Relaxed structures: LaIr2B2N

A uniaxial stress strained LaIr2B2N along [001]. Positive strain is tensile. Indices refer to the conventional cell of the ordered crystal (I4/mmm). The atoms and the rest of the lattice relaxed, so that the only stress is the imposed one.

LaIr2B2N (I4/mmm), relaxed in LDA (VASP):
{"group": "I4/mmm", "cell": {"a": 3.85, "c": 10.066}, "sites": [["B", "4e", 0, 0, 0.3549], ["Ir", "4d", 0, 0.5, 0.25], ["La", "2a", 0, 0, 0], ["N", "2b", 0, 0, 0.5]]}

LaIr2B2N (I4/mmm), relaxed in r2SCAN+rVV10+SOC (our DFT code):
{"group": "I4/mmm", "cell": {"a": 3.867, "c": 10.181}, "sites": [["B", "4e", 0, 0, 0.3549], ["Ir", "4d", 0, 0.5, 0.25], ["La", "2a", 0, 0, 0], ["N", "2b", 0, 0, 0.5]]}

LaIr2B2N (I4/mmm), relaxed in SCAN+rVV10 (VASP):
{"group": "I4/mmm", "cell": {"a": 3.838, "c": 10.174}, "sites": [["B", "4e", 0, 0, 0.3554], ["Ir", "4d", 0, 0.5, 0.25], ["La", "2a", 0, 0, 0], ["N", "2b", 0, 0, 0.5]]}

LaIr2B2N (I4/mmm), relaxed in HSE03 (our DFT code):
{"group": "I4/mmm", "cell": {"a": 3.882, "c": 10.076}, "sites": [["B", "4e", 0, 0, 0.3537], ["Ir", "4d", 0, 0.5, 0.25], ["La", "2a", 0, 0, 0], ["N", "2b", 0, 0, 0.5]]}

LaIr2B2N (I4/mmm), relaxed in optB88-vdW (SIESTA):
{"group": "I4/mmm", "cell": {"a": 3.926, "c": 10.191}, "sites": [["B", "4e", 0, 0, 0.3536], ["Ir", "4d", 0, 0.5, 0.25], ["La", "2a", 0, 0, 0], ["N", "2b", 0, 0, 0.5]]}

LaIr2B2N (I4/mmm), -0.8% uniaxial strain along [001], relaxed in r2SCAN (our DFT code):
{"group": "I4/mmm", "cell": {"a": 3.904, "c": 10.052}, "sites": [["B", "4e", 0, 0, 0.3536], ["Ir", "4d", 0, 0.5, 0.25], ["La", "2a", 0, 0, 0], ["N", "2b", 0, 0, 0.5]]}

LaIr2B2N (I4/mmm), -0.8% uniaxial strain along [001], relaxed in PBEsol (our DFT code):
{"group": "I4/mmm", "cell": {"a": 3.87, "c": 10.047}, "sites": [["B", "4e", 0, 0, 0.3539], ["Ir", "4d", 0, 0.5, 0.25], ["La", "2a", 0, 0, 0], ["N", "2b", 0, 0, 0.5]]}

LaIr2B2N (I4/mmm), -0.8% uniaxial strain along [001], relaxed in LDA (VASP):
{"group": "I4/mmm", "cell": {"a": 3.861, "c": 9.985}, "sites": [["B", "4e", 0, 0, 0.3543], ["Ir", "4d", 0, 0.5, 0.25], ["La", "2a", 0, 0, 0], ["N", "2b", 0, 0, 0.5]]}

LaIr2B2N (I4/mmm), -0.8% uniaxial strain along [001], relaxed in r2SCAN+rVV10+SOC (our DFT code):
{"group": "I4/mmm", "cell": {"a": 3.878, "c": 10.099}, "sites": [["B", "4e", 0, 0, 0.3543], ["Ir", "4d", 0, 0.5, 0.25], ["La", "2a", 0, 0, 0], ["N", "2b", 0, 0, 0.5]]}

LaIr2B2N (I4/mmm), -0.8% uniaxial strain along [001], relaxed in SCAN+rVV10 (VASP):
{"group": "I4/mmm", "cell": {"a": 3.848, "c": 10.094}, "sites": [["B", "4e", 0, 0, 0.3549], ["Ir", "4d", 0, 0.5, 0.25], ["La", "2a", 0, 0, 0], ["N", "2b", 0, 0, 0.5]]}

LaIr2B2N (I4/mmm), -0.8% uniaxial strain along [001], relaxed in HSE06 (our DFT code):
{"group": "I4/mmm", "cell": {"a": 3.892, "c": 9.985}, "sites": [["B", "4e", 0, 0, 0.3528], ["Ir", "4d", 0, 0.5, 0.25], ["La", "2a", 0, 0, 0], ["N", "2b", 0, 0, 0.5]]}

LaIr2B2N (I4/mmm), -0.8% uniaxial strain along [001], relaxed in HSE03 (our DFT code):
{"group": "I4/mmm", "cell": {"a": 3.892, "c": 9.996}, "sites": [["B", "4e", 0, 0, 0.3532], ["Ir", "4d", 0, 0.5, 0.25], ["La", "2a", 0, 0, 0], ["N", "2b", 0, 0, 0.5]]}

LaIr2B2N (I4/mmm), -0.8% uniaxial strain along [001], relaxed in optB88-vdW (SIESTA):
{"group": "I4/mmm", "cell": {"a": 3.936, "c": 10.11}, "sites": [["B", "4e", 0, 0, 0.3531], ["Ir", "4d", 0, 0.5, 0.25], ["La", "2a", 0, 0, 0], ["N", "2b", 0, 0, 0.5]]}

LaIr2B2N (I4/mmm), +0.8% uniaxial strain along [001], relaxed in r2SCAN (our DFT code):
{"group": "I4/mmm", "cell": {"a": 3.882, "c": 10.214}, "sites": [["B", "4e", 0, 0, 0.3546], ["Ir", "4d", 0, 0.5, 0.25], ["La", "2a", 0, 0, 0], ["N", "2b", 0, 0, 0.5]]}

LaIr2B2N (I4/mmm), +0.8% uniaxial strain along [001], relaxed in PBEsol (our DFT code):
{"group": "I4/mmm", "cell": {"a": 3.849, "c": 10.209}, "sites": [["B", "4e", 0, 0, 0.355], ["Ir", "4d", 0, 0.5, 0.25], ["La", "2a", 0, 0, 0], ["N", "2b", 0, 0, 0.5]]}

LaIr2B2N (I4/mmm), +0.8% uniaxial strain along [001], relaxed in LDA (VASP):
{"group": "I4/mmm", "cell": {"a": 3.84, "c": 10.146}, "sites": [["B", "4e", 0, 0, 0.3555], ["Ir", "4d", 0, 0.5, 0.25], ["La", "2a", 0, 0, 0], ["N", "2b", 0, 0, 0.5]]}

LaIr2B2N (I4/mmm), +0.8% uniaxial strain along [001], relaxed in r2SCAN+rVV10+SOC (our DFT code):
{"group": "I4/mmm", "cell": {"a": 3.857, "c": 10.262}, "sites": [["B", "4e", 0, 0, 0.3554], ["Ir", "4d", 0, 0.5, 0.25], ["La", "2a", 0, 0, 0], ["N", "2b", 0, 0, 0.5]]}

LaIr2B2N (I4/mmm), +0.8% uniaxial strain along [001], relaxed in SCAN+rVV10 (VASP):
{"group": "I4/mmm", "cell": {"a": 3.828, "c": 10.257}, "sites": [["B", "4e", 0, 0, 0.3559], ["Ir", "4d", 0, 0.5, 0.25], ["La", "2a", 0, 0, 0], ["N", "2b", 0, 0, 0.5]]}

LaIr2B2N (I4/mmm), +0.8% uniaxial strain along [001], relaxed in HSE06 (our DFT code):
{"group": "I4/mmm", "cell": {"a": 3.871, "c": 10.146}, "sites": [["B", "4e", 0, 0, 0.3539], ["Ir", "4d", 0, 0.5, 0.25], ["La", "2a", 0, 0, 0], ["N", "2b", 0, 0, 0.5]]}

LaIr2B2N (I4/mmm), +0.8% uniaxial strain along [001], relaxed in HSE03 (our DFT code):
{"group": "I4/mmm", "cell": {"a": 3.872, "c": 10.157}, "sites": [["B", "4e", 0, 0, 0.3542], ["Ir", "4d", 0, 0.5, 0.25], ["La", "2a", 0, 0, 0], ["N", "2b", 0, 0, 0.5]]}

LaIr2B2N (I4/mmm), +0.8% uniaxial strain along [001], relaxed in optB88-vdW (SIESTA):
{"group": "I4/mmm", "cell": {"a": 3.915, "c": 10.273}, "sites": [["B", "4e", 0, 0, 0.3541], ["Ir", "4d", 0, 0.5, 0.25], ["La", "2a", 0, 0, 0], ["N", "2b", 0, 0, 0.5]]}

LaIr2B2N (I4/mmm), +1.6% uniaxial strain along [001], relaxed in r2SCAN (our DFT code):
{"group": "I4/mmm", "cell": {"a": 3.873, "c": 10.295}, "sites": [["B", "4e", 0, 0, 0.355], ["Ir", "4d", 0, 0.5, 0.25], ["La", "2a", 0, 0, 0], ["N", "2b", 0, 0, 0.5]]}

LaIr2B2N (I4/mmm), +1.6% uniaxial strain along [001], relaxed in PBEsol (our DFT code):
{"group": "I4/mmm", "cell": {"a": 3.84, "c": 10.29}, "sites": [["B", "4e", 0, 0, 0.3555], ["Ir", "4d", 0, 0.5, 0.25], ["La", "2a", 0, 0, 0], ["N", "2b", 0, 0, 0.5]]}

LaIr2B2N (I4/mmm), +1.6% uniaxial strain along [001], relaxed in LDA (VASP):
{"group": "I4/mmm", "cell": {"a": 3.83, "c": 10.226}, "sites": [["B", "4e", 0, 0, 0.356], ["Ir", "4d", 0, 0.5, 0.25], ["La", "2a", 0, 0, 0], ["N", "2b", 0, 0, 0.5]]}

LaIr2B2N (I4/mmm), +1.6% uniaxial strain along [001], relaxed in r2SCAN+rVV10+SOC (our DFT code):
{"group": "I4/mmm", "cell": {"a": 3.847, "c": 10.343}, "sites": [["B", "4e", 0, 0, 0.3559], ["Ir", "4d", 0, 0.5, 0.25], ["La", "2a", 0, 0, 0], ["N", "2b", 0, 0, 0.5]]}

LaIr2B2N (I4/mmm), +1.6% uniaxial strain along [001], relaxed in SCAN+rVV10 (VASP):
{"group": "I4/mmm", "cell": {"a": 3.819, "c": 10.338}, "sites": [["B", "4e", 0, 0, 0.356], ["Ir", "4d", 0, 0.5, 0.25], ["La", "2a", 0, 0, 0], ["N", "2b", 0, 0, 0.5]]}

LaIr2B2N (I4/mmm), +1.6% uniaxial strain along [001], relaxed in HSE06 (our DFT code):
{"group": "I4/mmm", "cell": {"a": 3.861, "c": 10.227}, "sites": [["B", "4e", 0, 0, 0.3543], ["Ir", "4d", 0, 0.5, 0.25], ["La", "2a", 0, 0, 0], ["N", "2b", 0, 0, 0.5]]}

LaIr2B2N (I4/mmm), +1.6% uniaxial strain along [001], relaxed in HSE03 (our DFT code):
{"group": "I4/mmm", "cell": {"a": 3.862, "c": 10.237}, "sites": [["B", "4e", 0, 0, 0.3546], ["Ir", "4d", 0, 0.5, 0.25], ["La", "2a", 0, 0, 0], ["N", "2b", 0, 0, 0.5]]}

LaIr2B2N (I4/mmm), +1.6% uniaxial strain along [001], relaxed in optB88-vdW (SIESTA):
{"group": "I4/mmm", "cell": {"a": 3.904, "c": 10.354}, "sites": [["B", "4e", 0, 0, 0.3546], ["Ir", "4d", 0, 0.5, 0.25], ["La", "2a", 0, 0, 0], ["N", "2b", 0, 0, 0.5]]}

LaIr2B2N (I4/mmm), +1.6% uniaxial strain along [001], other dimensions held, relaxed in r2SCAN (our DFT code):
{"group": "I4/mmm", "cell": {"a": 3.893, "c": 10.295}, "sites": [["B", "4e", 0, 0, 0.3549], ["Ir", "4d", 0, 0.5, 0.25], ["La", "2a", 0, 0, 0], ["N", "2b", 0, 0, 0.5]]}

LaIr2B2N (I4/mmm), +1.6% uniaxial strain along [001], other dimensions held, relaxed in PBEsol (our DFT code):
{"group": "I4/mmm", "cell": {"a": 3.859, "c": 10.29}, "sites": [["B", "4e", 0, 0, 0.3554], ["Ir", "4d", 0, 0.5, 0.25], ["La", "2a", 0, 0, 0], ["N", "2b", 0, 0, 0.5]]}

LaIr2B2N (I4/mmm), +1.6% uniaxial strain along [001], other dimensions held, relaxed in LDA (VASP):
{"group": "I4/mmm", "cell": {"a": 3.85, "c": 10.226}, "sites": [["B", "4e", 0, 0, 0.3558], ["Ir", "4d", 0, 0.5, 0.25], ["La", "2a", 0, 0, 0], ["N", "2b", 0, 0, 0.5]]}

LaIr2B2N (I4/mmm), +1.6% uniaxial strain along [001], other dimensions held, relaxed in r2SCAN+rVV10+SOC (our DFT code):
{"group": "I4/mmm", "cell": {"a": 3.868, "c": 10.343}, "sites": [["B", "4e", 0, 0, 0.3557], ["Ir", "4d", 0, 0.5, 0.25], ["La", "2a", 0, 0, 0], ["N", "2b", 0, 0, 0.5]]}

LaIr2B2N (I4/mmm), +1.6% uniaxial strain along [001], other dimensions held, relaxed in SCAN+rVV10 (VASP):
{"group": "I4/mmm", "cell": {"a": 3.838, "c": 10.338}, "sites": [["B", "4e", 0, 0, 0.3558], ["Ir", "4d", 0, 0.5, 0.25], ["La", "2a", 0, 0, 0], ["N", "2b", 0, 0, 0.5]]}

LaIr2B2N (I4/mmm), +1.6% uniaxial strain along [001], other dimensions held, relaxed in HSE06 (our DFT code):
{"group": "I4/mmm", "cell": {"a": 3.881, "c": 10.227}, "sites": [["B", "4e", 0, 0, 0.3542], ["Ir", "4d", 0, 0.5, 0.25], ["La", "2a", 0, 0, 0], ["N", "2b", 0, 0, 0.5]]}

LaIr2B2N (I4/mmm), +1.6% uniaxial strain along [001], other dimensions held, relaxed in HSE03 (our DFT code):
{"group": "I4/mmm", "cell": {"a": 3.882, "c": 10.237}, "sites": [["B", "4e", 0, 0, 0.3544], ["Ir", "4d", 0, 0.5, 0.25], ["La", "2a", 0, 0, 0], ["N", "2b", 0, 0, 0.5]]}

LaIr2B2N (I4/mmm), +1.6% uniaxial strain along [001], other dimensions held, relaxed in optB88-vdW (SIESTA):
{"group": "I4/mmm", "cell": {"a": 3.926, "c": 10.354}, "sites": [["B", "4e", 0, 0, 0.3544], ["Ir", "4d", 0, 0.5, 0.25], ["La", "2a", 0, 0, 0], ["N", "2b", 0, 0, 0.5]]}
